Relaxed structures: amorphous B0.9Ba0.1O1.45 on GaN

The learned potential PET-MAD made the insulator by melting and quenching. DFT then relaxed each cell, the stacks only partly.

A periodic stack with two interfaces, and hydrogen caps where the channel is cut (B48Ba5Ga120H18N120O86), relaxed in r2SCAN:
397
Lattice="9.5674 5.5237 0 -9.5674 5.5237 0 0 0 50.1347" pbc="T T T"
Ga 3.223 5.505 0.034
Ga -6.395 5.553 0.04
Ga -4.739 8.281 0.018
Ga -1.563 8.267 0.045
Ga 1.585 8.263 -0.001
Ga 1.625 2.751 0.099
Ga -0.013 5.527 0.306
N 0.018 1.829 0.595
N -3.185 1.882 0.563
N -1.601 4.593 0.635
N 4.825 4.603 0.631
N -3.161 7.339 0.617
N 3.215 7.368 0.57
N 1.581 10.122 0.597
N 3.206 1.865 0.731
N -4.819 4.636 0.679
N 1.589 4.596 0.669
N 0.031 7.347 0.733
N -1.584 10.092 0.712
Ga -3.193 1.85 2.541
Ga -0.004 1.834 2.568
Ga -7.978 4.609 2.566
Ga -4.792 4.607 2.594
Ga -1.614 4.59 2.607
Ga 1.604 4.596 2.642
Ga 4.799 4.599 2.585
Ga -6.37 7.363 2.634
Ga -3.187 7.359 2.576
Ga 3.198 7.375 2.556
Ga -1.593 10.125 2.611
Ga 0.004 7.379 2.657
N 0 0 3.237
N -4.784 2.762 3.237
N -1.595 2.762 3.237
N 1.595 2.762 3.237
N 4.784 2.762 3.237
N -6.378 5.524 3.237
N -3.189 5.524 3.237
N 0 5.524 3.237
N 3.189 5.524 3.237
N 6.378 5.524 3.237
N -1.595 8.286 3.237
N 1.595 8.286 3.237
Ga 0 0 5.194
Ga -4.784 2.762 5.194
Ga -1.595 2.762 5.194
Ga 1.595 2.762 5.194
Ga 4.784 2.762 5.194
Ga -6.378 5.524 5.194
Ga -3.189 5.524 5.194
Ga 0 5.524 5.194
Ga 3.189 5.524 5.194
Ga 6.378 5.524 5.194
Ga -1.595 8.286 5.194
Ga 1.595 8.286 5.194
N -3.189 1.841 5.835
N 0 1.841 5.835
N 3.189 1.841 5.835
N -7.973 4.603 5.835
N -4.784 4.603 5.835
N -1.595 4.603 5.835
N 1.595 4.603 5.835
N 4.784 4.603 5.835
N 7.973 4.603 5.835
N -3.189 7.365 5.835
N 0 7.365 5.835
N 3.189 7.365 5.835
Ga -3.189 1.841 7.792
Ga 0 1.841 7.792
Ga 3.189 1.841 7.792
Ga -7.973 4.603 7.792
Ga -4.784 4.603 7.792
Ga -1.595 4.603 7.792
Ga 1.595 4.603 7.792
Ga 4.784 4.603 7.792
Ga 7.973 4.603 7.792
Ga -3.189 7.365 7.792
Ga 0 7.365 7.792
Ga 3.189 7.365 7.792
N 0 0 8.432
N -4.784 2.762 8.432
N -1.595 2.762 8.432
N 1.595 2.762 8.432
N 4.784 2.762 8.432
N -6.378 5.524 8.432
N -3.189 5.524 8.432
N 0 5.524 8.432
N 3.189 5.524 8.432
N 6.378 5.524 8.432
N -1.595 8.286 8.432
N 1.595 8.286 8.432
Ga 0 0 10.389
Ga -4.784 2.762 10.389
Ga -1.595 2.762 10.389
Ga 1.595 2.762 10.389
Ga 4.784 2.762 10.389
Ga -6.378 5.524 10.389
Ga -3.189 5.524 10.389
Ga 0 5.524 10.389
Ga 3.189 5.524 10.389
Ga 6.378 5.524 10.389
Ga -1.595 8.286 10.389
Ga 1.595 8.286 10.389
N -3.189 1.841 11.029
N 0 1.841 11.029
N 3.189 1.841 11.029
N -7.973 4.603 11.029
N -4.784 4.603 11.029
N -1.595 4.603 11.029
N 1.595 4.603 11.029
N 4.784 4.603 11.029
N 7.973 4.603 11.029
N -3.189 7.365 11.029
N 0 7.365 11.029
N 3.189 7.365 11.029
H -3.189 1.841 12.049
H 0 1.841 12.049
H 3.189 1.841 12.049
H -7.973 4.603 12.049
H -1.595 4.603 12.049
H 4.784 4.603 12.049
H -3.189 7.365 12.049
H 0 7.365 12.049
H 3.189 7.365 12.049
H -3.189 1.841 16.009
H 0 1.841 16.009
H 3.189 1.841 16.009
H -7.973 4.603 16.009
H -1.595 4.603 16.009
H 4.784 4.603 16.009
H -3.189 7.365 16.009
H 0 7.365 16.009
H 3.189 7.365 16.009
N -3.189 1.841 17.029
N 0 1.841 17.029
N 3.189 1.841 17.029
N -7.973 4.603 17.029
N -4.784 4.603 17.029
N -1.595 4.603 17.029
N 1.595 4.603 17.029
N 4.784 4.603 17.029
N 7.973 4.603 17.029
N -3.189 7.365 17.029
N 0 7.365 17.029
N 3.189 7.365 17.029
Ga 0 0 17.669
Ga -4.784 2.762 17.669
Ga -1.595 2.762 17.669
Ga 1.595 2.762 17.669
Ga 4.784 2.762 17.669
Ga -6.378 5.524 17.669
Ga -3.189 5.524 17.669
Ga 0 5.524 17.669
Ga 3.189 5.524 17.669
Ga 6.378 5.524 17.669
Ga -1.595 8.286 17.669
Ga 1.595 8.286 17.669
N 0 0 19.626
N -4.784 2.762 19.626
N -1.595 2.762 19.626
N 1.595 2.762 19.626
N 4.784 2.762 19.626
N -6.378 5.524 19.626
N -3.189 5.524 19.626
N 0 5.524 19.626
N 3.189 5.524 19.626
N 6.378 5.524 19.626
N -1.595 8.286 19.626
N 1.595 8.286 19.626
Ga -3.189 1.841 20.266
Ga 0 1.841 20.266
Ga 3.189 1.841 20.266
Ga -7.973 4.603 20.266
Ga -4.784 4.603 20.266
Ga -1.595 4.603 20.266
Ga 1.595 4.603 20.266
Ga 4.784 4.603 20.266
Ga 7.973 4.603 20.266
Ga -3.189 7.365 20.266
Ga 0 7.365 20.266
Ga 3.189 7.365 20.266
N -3.189 1.841 22.223
N 0 1.841 22.223
N 3.189 1.841 22.223
N -7.973 4.603 22.223
N -4.784 4.603 22.223
N -1.595 4.603 22.223
N 1.595 4.603 22.223
N 4.784 4.603 22.223
N 7.973 4.603 22.223
N -3.189 7.365 22.223
N 0 7.365 22.223
N 3.189 7.365 22.223
Ga 0 0 22.863
Ga -4.784 2.762 22.863
Ga -1.595 2.762 22.863
Ga 1.595 2.762 22.863
Ga 4.784 2.762 22.863
Ga -6.378 5.524 22.863
Ga -3.189 5.524 22.863
Ga 0 5.524 22.863
Ga 3.189 5.524 22.863
Ga 6.378 5.524 22.863
Ga -1.595 8.286 22.863
Ga 1.595 8.286 22.863
N 0 0 24.82
N -4.784 2.762 24.82
N -1.595 2.762 24.82
N 1.595 2.762 24.82
N 4.784 2.762 24.82
N -6.378 5.524 24.82
N -3.189 5.524 24.82
N 0 5.524 24.82
N 3.189 5.524 24.82
N 6.378 5.524 24.82
N -1.595 8.286 24.82
N 1.595 8.286 24.82
Ga -4.784 4.599 25.446
Ga 3.191 7.367 25.419
Ga 0.011 1.842 25.49
Ga 3.191 1.844 25.485
Ga -3.183 1.85 25.459
Ga -7.969 4.607 25.49
Ga -1.602 4.595 25.485
Ga 1.576 4.603 25.451
Ga 4.783 4.601 25.452
Ga 7.969 4.615 25.491
Ga -3.192 7.361 25.462
Ga -0.007 7.372 25.457
N 3.178 7.353 27.338
N 0.063 1.847 27.444
N -3.173 1.878 27.382
N 3.197 1.853 27.447
N -4.794 4.573 27.359
N -1.624 4.582 27.444
N 1.516 4.639 27.392
N 4.737 4.606 27.399
N -3.202 7.355 27.395
N -0.038 7.415 27.404
N -7.954 4.602 27.467
N 7.935 4.653 27.461
Ga 3.137 5.532 27.911
Ga -3.226 5.507 28.048
Ga -1.64 8.307 28.032
Ga 1.598 8.26 27.993
Ga 4.761 8.272 27.997
Ga 0.005 0.013 28.113
Ga -1.566 2.738 28.094
Ga 1.626 2.815 28.094
Ga 4.792 2.768 28.068
Ga -6.33 5.524 28.055
Ga -0.083 5.569 28.058
Ga 6.303 5.581 28.053
O -1.216 2.358 29.845
O -3.512 5.484 29.848
O 2.635 5.542 29.836
O -0.411 5.935 29.799
O 5.901 5.932 29.808
O 1.797 7.839 29.799
O 4.635 7.999 29.818
O -2.098 8.485 29.848
O 4.995 3.001 29.887
O 2.073 3.187 29.868
O -5.962 5.438 29.862
O 0.178 10.739 29.912
B 5.622 7.188 30.309
B -4.708 5.318 30.44
B 2.15 6.732 30.447
B 2.435 4.257 30.531
B -3.379 8.588 30.466
B -1.825 1.771 30.894
B -0.634 10.68 31.004
B -0.706 6.027 31.103
O -3.105 2.162 31.284
B -1.592 8.426 31.409
O 8.264 6.201 31.561
O -1.18 7.137 31.747
O -0.664 9.457 31.676
O -4.781 5.007 31.795
O 2.006 6.689 31.82
O -3.029 8.716 31.789
Ba 2.235 9.617 31.752
O 2.566 4.372 31.913
O -0.354 4.982 31.95
B 1.962 5.475 32.5
B -4.236 4.141 32.721
O -5.117 3.195 33.152
O -2.99 4.306 33.249
B -0.129 5.225 33.294
O -8.491 5.581 33.5
O 1.21 5.353 33.638
Ba 5.106 4.255 33.93
B -2.477 5.404 33.878
O -1.12 5.374 34.201
O 4.191 6.581 34.188
B 0.108 10.692 34.156
O -3.262 6.438 34.274
B 4.195 7.886 34.295
O -1.095 2.048 34.71
O -0.833 10.097 34.78
O 3.806 8.659 35.404
B -3.971 6.379 35.524
O -5.188 7.217 35.454
B -2.045 1.531 35.609
O 6.878 5.891 35.566
B -5.548 4.447 35.704
B -0.752 2.806 35.825
B -6.398 6.694 35.786
O -2.683 9.059 35.836
B 7.715 4.718 35.871
O -4.287 4.962 35.862
O -6.612 5.331 35.872
O 2.08 1.994 35.958
O 0.317 3.509 36.162
B 1.599 3.12 36.534
O -3.098 6.839 36.625
O -1.825 2.431 36.7
B -2.401 7.991 36.654
O 8.392 4.902 37.129
O 2.241 3.861 37.47
O -1.384 8.091 37.589
B -0.771 9.296 37.823
Ba -3.237 4.882 38.475
O -5.139 3.178 38.631
B 1.622 4.424 38.577
O 0.155 9.537 38.755
O 0.374 3.943 38.912
Ba -0.546 1.181 39.197
O -5.271 6.241 39.178
B 3.368 9.062 39.16
O 1.922 1.527 39.337
O 2.267 5.348 39.302
B -6.456 6.644 39.277
O 1.118 7.397 39.267
B 0.916 8.738 39.701
O 2.303 9.443 39.752
B -0.572 4.201 39.917
O -1.622 3.399 39.959
B 1.863 6.497 39.951
O -0.373 5.307 40.729
O 0.329 8.932 40.995
O 2.412 6.713 41.178
B -0.884 5.535 41.979
B 0.965 9.249 42.127
O -2.202 5.346 42.31
B 2.617 7.38 42.334
O 0.672 10.469 42.743
O 1.915 8.491 42.768
O 0.032 5.893 42.943
O 3.661 6.939 43.092
B -2.571 5.216 43.656
O 5.886 7.044 43.752
B 4.604 7.538 43.867
O -3.777 4.77 44.006
B 0.156 10.526 43.982
B -0.311 5.688 44.254
O -1.447 1.421 44.407
O -0.645 9.517 44.434
B -2.685 2.009 44.557
O -1.601 5.479 44.618
O -5.221 3.044 44.729
O 0.589 0.453 44.897
B -4.033 3.89 45.149
O 0.719 5.589 45.145
B -0.364 1.412 45.233
O -2.881 3.032 45.412
B -0.867 9.424 45.792
B 0.894 4.768 46.204
O -0.12 2.246 46.257
Ba -7.024 4.083 46.326
O -4.433 4.61 46.349
O 2.165 4.311 46.425
O 7.857 4.739 46.419
O -0.044 8.525 46.431
O -0.097 4.427 47.121
B -0.591 3.126 47.212
B 2.534 4.169 47.726
B -4.154 4.318 47.668
B 7.908 5.139 47.758
B -0.044 8.247 47.8
O -1.335 2.708 48.243
O 2.24 2.863 48.328
O -4.946 3.318 48.258
O -3.261 5.073 48.348
B -6.249 7.38 48.269
O 1.232 8.201 48.33
O -0.396 10.798 48.3
O 3.032 5.192 48.397
O 6.718 5.364 48.356
O -6.639 6.077 48.364
O -5.012 7.877 48.368
O -1.217 8.014 48.417
Ga -4.779 2.838 50.032
Ga -1.571 2.77 50.025
Ga -3.221 5.502 50.089
Ga 6.435 5.525 50.126
Ga -0.045 11.015 50.077

A periodic stack with two interfaces, and hydrogen caps where the channel is cut (B48Ba5Ga120H18N120O86), relaxed in r2SCAN:
397
Lattice="9.5674 5.5237 0 -9.5674 5.5237 0 0 0 49.5151" pbc="T T T"
Ga 1.622 2.758 0.044
Ga 4.783 2.791 0.048
Ga -3.229 5.516 0.014
Ga 9.544 5.523 0.01
Ga -6.368 5.564 0.009
Ga -1.59 8.286 0.101
Ga 3.204 5.52 0.169
N -0.01 1.852 0.629
N -1.593 4.604 0.56
N 7.951 4.609 0.641
N -3.193 7.357 0.635
N 3.211 7.386 0.637
N 6.391 7.354 0.565
N 1.595 10.107 0.568
N 3.217 1.859 0.699
N -4.817 4.624 0.693
N 1.583 4.599 0.653
N 4.804 4.61 0.731
N -0.003 7.37 0.673
Ga -1.591 4.601 2.547
Ga 6.383 7.36 2.544
Ga -0.008 1.846 2.576
Ga 3.195 1.844 2.614
Ga -4.792 4.607 2.608
Ga 1.587 4.599 2.6
Ga 4.795 4.603 2.63
Ga 7.964 4.61 2.588
Ga -3.194 7.361 2.593
Ga 0.006 7.364 2.599
Ga 3.193 7.378 2.589
Ga 1.595 10.12 2.554
N 0 0 3.237
N -4.784 2.762 3.237
N -1.595 2.762 3.237
N 1.595 2.762 3.237
N 4.784 2.762 3.237
N -6.378 5.524 3.237
N -3.189 5.524 3.237
N 0 5.524 3.237
N 3.189 5.524 3.237
N 6.378 5.524 3.237
N -1.595 8.286 3.237
N 1.595 8.286 3.237
Ga 0 0 5.194
Ga -4.784 2.762 5.194
Ga -1.595 2.762 5.194
Ga 1.595 2.762 5.194
Ga 4.784 2.762 5.194
Ga -6.378 5.524 5.194
Ga -3.189 5.524 5.194
Ga 0 5.524 5.194
Ga 3.189 5.524 5.194
Ga 6.378 5.524 5.194
Ga -1.595 8.286 5.194
Ga 1.595 8.286 5.194
N -3.189 1.841 5.835
N 0 1.841 5.835
N 3.189 1.841 5.835
N -7.973 4.603 5.835
N -4.784 4.603 5.835
N -1.595 4.603 5.835
N 1.595 4.603 5.835
N 4.784 4.603 5.835
N 7.973 4.603 5.835
N -3.189 7.365 5.835
N 0 7.365 5.835
N 3.189 7.365 5.835
Ga -3.189 1.841 7.792
Ga 0 1.841 7.792
Ga 3.189 1.841 7.792
Ga -7.973 4.603 7.792
Ga -4.784 4.603 7.792
Ga -1.595 4.603 7.792
Ga 1.595 4.603 7.792
Ga 4.784 4.603 7.792
Ga 7.973 4.603 7.792
Ga -3.189 7.365 7.792
Ga 0 7.365 7.792
Ga 3.189 7.365 7.792
N 0 0 8.432
N -4.784 2.762 8.432
N -1.595 2.762 8.432
N 1.595 2.762 8.432
N 4.784 2.762 8.432
N -6.378 5.524 8.432
N -3.189 5.524 8.432
N 0 5.524 8.432
N 3.189 5.524 8.432
N 6.378 5.524 8.432
N -1.595 8.286 8.432
N 1.595 8.286 8.432
Ga 0 0 10.389
Ga -4.784 2.762 10.389
Ga -1.595 2.762 10.389
Ga 1.595 2.762 10.389
Ga 4.784 2.762 10.389
Ga -6.378 5.524 10.389
Ga -3.189 5.524 10.389
Ga 0 5.524 10.389
Ga 3.189 5.524 10.389
Ga 6.378 5.524 10.389
Ga -1.595 8.286 10.389
Ga 1.595 8.286 10.389
N -3.189 1.841 11.029
N 0 1.841 11.029
N 3.189 1.841 11.029
N -7.973 4.603 11.029
N -4.784 4.603 11.029
N -1.595 4.603 11.029
N 1.595 4.603 11.029
N 4.784 4.603 11.029
N 7.973 4.603 11.029
N -3.189 7.365 11.029
N 0 7.365 11.029
N 3.189 7.365 11.029
H -3.189 1.841 12.049
H 0 1.841 12.049
H 3.189 1.841 12.049
H -7.973 4.603 12.049
H -1.595 4.603 12.049
H 4.784 4.603 12.049
H -3.189 7.365 12.049
H 0 7.365 12.049
H 3.189 7.365 12.049
H -3.189 1.841 16.009
H 0 1.841 16.009
H 3.189 1.841 16.009
H -7.973 4.603 16.009
H -1.595 4.603 16.009
H 4.784 4.603 16.009
H -3.189 7.365 16.009
H 0 7.365 16.009
H 3.189 7.365 16.009
N -3.189 1.841 17.029
N 0 1.841 17.029
N 3.189 1.841 17.029
N -7.973 4.603 17.029
N -4.784 4.603 17.029
N -1.595 4.603 17.029
N 1.595 4.603 17.029
N 4.784 4.603 17.029
N 7.973 4.603 17.029
N -3.189 7.365 17.029
N 0 7.365 17.029
N 3.189 7.365 17.029
Ga 0 0 17.669
Ga -4.784 2.762 17.669
Ga -1.595 2.762 17.669
Ga 1.595 2.762 17.669
Ga 4.784 2.762 17.669
Ga -6.378 5.524 17.669
Ga -3.189 5.524 17.669
Ga 0 5.524 17.669
Ga 3.189 5.524 17.669
Ga 6.378 5.524 17.669
Ga -1.595 8.286 17.669
Ga 1.595 8.286 17.669
N 0 0 19.626
N -4.784 2.762 19.626
N -1.595 2.762 19.626
N 1.595 2.762 19.626
N 4.784 2.762 19.626
N -6.378 5.524 19.626
N -3.189 5.524 19.626
N 0 5.524 19.626
N 3.189 5.524 19.626
N 6.378 5.524 19.626
N -1.595 8.286 19.626
N 1.595 8.286 19.626
Ga -3.189 1.841 20.266
Ga 0 1.841 20.266
Ga 3.189 1.841 20.266
Ga -7.973 4.603 20.266
Ga -4.784 4.603 20.266
Ga -1.595 4.603 20.266
Ga 1.595 4.603 20.266
Ga 4.784 4.603 20.266
Ga 7.973 4.603 20.266
Ga -3.189 7.365 20.266
Ga 0 7.365 20.266
Ga 3.189 7.365 20.266
N -3.189 1.841 22.223
N 0 1.841 22.223
N 3.189 1.841 22.223
N -7.973 4.603 22.223
N -4.784 4.603 22.223
N -1.595 4.603 22.223
N 1.595 4.603 22.223
N 4.784 4.603 22.223
N 7.973 4.603 22.223
N -3.189 7.365 22.223
N 0 7.365 22.223
N 3.189 7.365 22.223
Ga 0 0 22.863
Ga -4.784 2.762 22.863
Ga -1.595 2.762 22.863
Ga 1.595 2.762 22.863
Ga 4.784 2.762 22.863
Ga -6.378 5.524 22.863
Ga -3.189 5.524 22.863
Ga 0 5.524 22.863
Ga 3.189 5.524 22.863
Ga 6.378 5.524 22.863
Ga -1.595 8.286 22.863
Ga 1.595 8.286 22.863
N 0 0 24.82
N -4.784 2.762 24.82
N -1.595 2.762 24.82
N 1.595 2.762 24.82
N 4.784 2.762 24.82
N -6.378 5.524 24.82
N -3.189 5.524 24.82
N 0 5.524 24.82
N 3.189 5.524 24.82
N 6.378 5.524 24.82
N -1.595 8.286 24.82
N 1.595 8.286 24.82
Ga -3.192 1.844 25.435
Ga -0.014 1.846 25.435
Ga 1.595 4.602 25.427
Ga -4.767 4.612 25.455
Ga -1.603 4.582 25.456
Ga 4.778 4.612 25.486
Ga 7.965 4.601 25.473
Ga -6.374 7.354 25.475
Ga -3.182 7.356 25.463
Ga -0.003 7.382 25.484
Ga 3.186 7.362 25.499
Ga 1.614 10.113 25.459
N 6.352 7.356 27.333
N -0.02 1.818 27.384
N -1.574 4.503 27.39
N -4.704 4.643 27.364
N 1.563 4.561 27.371
N 7.963 4.598 27.448
N -3.17 7.344 27.408
N 1.658 10.078 27.383
N 4.75 4.609 27.453
N -6.384 7.347 27.495
N 3.176 7.332 27.479
N -0.028 7.386 27.493
Ga 1.555 2.712 27.918
Ga -0.04 5.51 27.928
Ga 0.05 11.006 27.941
Ga -4.751 2.788 27.993
Ga -4.76 8.28 28.035
Ga -1.645 2.662 28.09
Ga -6.319 5.471 28.099
Ga -3.102 5.501 28.092
Ga 3.137 5.488 28.117
Ga 6.347 5.564 28.062
Ga -1.65 8.296 28.094
Ga 1.611 8.285 28.155
O -8.97 5.701 29.635
O -2.202 5.796 29.713
O -4.7 3.087 29.767
O -5.953 5.188 29.847
O 6.325 5.852 29.844
O -4.452 8.299 29.81
O -1.778 2.28 29.882
O 2.517 5.135 29.854
O 0.12 5.27 29.851
O 1.404 8.212 29.981
B 1.351 4.573 30.137
O -2.054 8.704 30.098
B -5.576 3.971 30.317
O 1.194 3.19 30.366
B -1.234 5.239 30.457
B 7.01 6.84 30.488
B -3.414 8.432 30.603
B 0.158 0.201 30.879
B -1.097 8.968 31.144
B 2.05 8.345 31.163
O 3.237 8.964 31.382
O -0.566 10.188 31.416
B 0.919 2.541 31.586
O 0.477 1.253 31.717
O -1.226 4.672 31.661
O 7.015 6.71 31.873
O -0.809 7.921 31.943
O -3.481 8.397 31.957
O -3.592 4.46 32.119
B -2.365 4.103 32.288
O 1.524 7.864 32.372
O -5.536 7.248 32.47
O 1.105 3.249 32.733
B -4.435 7.93 32.822
B 0.255 7.882 32.811
B -1.949 1.743 32.964
O -1.96 3.07 33.202
B -6.27 6.565 33.456
Ba -4.939 3.132 33.783
O -6.024 5.377 33.929
O -1.404 0.928 33.955
B 1.316 2.657 33.965
O 6.812 4.509 34.026
O 2.326 1.798 34.152
O 0.032 7.811 34.164
O -4.234 8.173 34.19
B 7.994 5.149 34.283
B 6.166 3.567 34.765
O -0.562 10.007 34.945
O 0.508 2.978 35.046
O 3.41 6.556 35.116
B -0.258 8.694 35.157
B 2.421 6.522 35.838
O -4.211 4.229 36.012
B 0.272 2.186 36.123
O -3.272 9.126 36.126
O 1.108 1.116 36.44
Ba -5.633 6.298 36.433
O -0.212 8.206 36.442
O 1.378 6.403 36.586
O -2.822 6.911 36.775
B 0.122 6.942 36.848
O -0.779 2.427 36.98
B -3.554 3.903 37.104
B -3.111 8.213 37.126
B -2.057 5.91 37.347
B -8.694 5.856 37.54
O -0.7 6.13 37.531
O -2.53 4.708 37.67
O -7.858 4.789 37.7
O -3.744 2.715 37.79
B -0.958 1.703 38.138
O -0.088 0.658 38.44
O -3.334 8.555 38.411
O 3.85 2.63 38.491
O 2.484 8.209 38.716
O -5.239 5.107 38.786
B 2.038 9.528 38.758
B -3.175 2.44 38.984
B 4.978 3.073 39.028
O -1.893 1.942 39.074
B -5.225 5.601 39.946
O -3.908 2.499 40.132
B 2.554 8.448 40.109
O 1.964 9.74 40.14
O 4.968 3.545 40.346
O 7.01 4.754 40.579
Ba 2.568 2.579 40.932
O -5.292 6.121 41.089
O 3.003 7.671 41.071
B 5.904 4.04 41.238
B -3.686 2.894 41.417
B 7.487 5.681 41.352
O -2.665 3.764 41.661
O -1.766 1.044 42.146
B 3.778 7.348 42.166
O 5.007 7.956 42.382
O 5.822 3.992 42.532
O 2.18 4.368 42.494
O -0.921 4.997 42.589
B -2.185 4.473 42.717
B 2.161 5.623 42.839
B -0.318 6.138 43.005
O 3.358 6.391 43.003
O 0.996 6.396 43.057
O -1.187 7.199 43.346
B -0.982 8.46 43.593
O -2.936 4.696 43.839
O -0.81 9.66 43.771
Ba 6.446 5.576 44.459
B -3.213 3.985 44.972
O -2.49 2.869 45.279
O -2.711 8.492 45.582
O -4.231 4.452 45.742
Ba -4.946 7.089 45.681
O -1.016 1.259 45.867
O 4.263 4.685 45.922
O 1.302 0.765 46.145
O 2.121 6.003 46.114
B -1.711 2.362 46.337
B 3.205 5.353 46.53
B -0.002 0.65 46.6
B -2.14 8.416 46.697
B -4.168 4.309 47.168
B 1.315 6.523 47.199
B 2.027 1.18 47.27
B 4.866 4.471 47.346
O -1.677 2.88 47.56
O 6.03 5.21 47.621
O 4.849 3.094 47.729
O -4.661 3.197 47.716
O -3.618 5.437 47.721
O 9.26 5.523 47.729
O 0.363 5.685 47.679
O -6.494 5.921 47.688
O 1.652 7.742 47.684
O 1.69 2.392 47.769
O -1.492 8.202 47.751
O 3.555 5.217 47.88
Ga -1.584 2.753 49.403
Ga 6.356 5.497 49.435
Ga 1.586 8.243 49.446
Ga -4.773 2.803 49.506
Ga 0.008 5.55 49.467
